Relaxed point defects in Bi3ScS6 (R-3)

Each is one defect in a periodic cell, named by the atoms that it adds and removes. Nearby atoms may have rearranged, and its site needn't be the most stable one. Unless it was free, the lattice is the bulk crystal's, which may come from another functional.

One interstitial S atom (Bi18S37Sc6, charge -1, atomic moments summing to 0.7 μB), relaxed in r2SCAN+rVV10:
61
Lattice="5.8703 -10.1676 0 -5.8703 -10.1676 0 0 0 -13.0884" pbc="T T T"
S -4.407 -12.26 -12.555
S -1.345 -15.298 -12.224
S 2.178 -13.895 -12.247
S -0.685 -11.536 -12.249
S 3.891 -9.961 -11.532
S -4.585 -8.71 -11.517
Bi 0.925 -9.493 -11.277
Bi -2.833 -6.281 -11.33
Bi 1.955 -4.582 -11.24
Sc 0.051 -13.571 -10.883
Bi -0.92 -17.718 -10.463
Bi -3.075 -10.81 -10.496
Bi 3.895 -12.361 -10.324
S -0.838 -4.919 -10.308
S -1.306 -8.419 -10.245
S 2.057 -7.108 -10.182
S 0.683 -2.151 -9.955
S 0.819 -15.634 -9.546
S -2.068 -13.357 -9.52
S 1.241 -11.803 -9.428
Sc -0.045 -6.788 -8.725
S -0.786 -18.357 -7.895
S -3.608 -10.384 -7.802
S 4.359 -11.857 -7.737
S -2.077 -6.446 -7.166
S 1.247 -5.18 -7.202
S 0.691 -8.709 -7.15
Bi -2.872 -12.969 -6.953
Bi 0.879 -16.251 -6.946
Bi 1.811 -11.409 -6.833
Sc -5.818 -10.204 -6.488
Bi -1.916 -8.91 -6.118
Bi 2.785 -7.325 -6.135
Bi -0.893 -4.06 -6.056
S -1.359 -15.153 -5.863
S 1.981 -13.902 -5.849
S -0.858 -11.635 -5.816
S 3.719 -9.836 -5.16
S -4.567 -8.386 -5.19
S 0.827 -2.057 -5.106
Sc -0.077 -13.569 -4.325
S 2.161 -7.071 -3.565
S -1.318 -8.515 -3.513
S -0.813 -4.765 -3.499
S 1.278 -11.924 -2.89
S 0.694 -15.439 -2.762
S -2.06 -13.249 -2.688
Bi -3.935 -7.929 -2.659
Bi 3.082 -9.611 -2.591
Bi 0.971 -2.764 -2.385
Sc 0.003 -6.809 -2.181
Bi 2.793 -14.091 -1.763
S -3.839 -10.372 -1.773
Bi -1.915 -15.742 -1.702
Bi -0.891 -10.819 -1.736
S -0.703 -18.417 -1.553
S 4.528 -11.751 -1.545
S 0.799 -8.805 -0.777
S -2.156 -6.44 -0.826
S 1.365 -5.211 -0.787
Sc -5.818 -10.207 -0.065
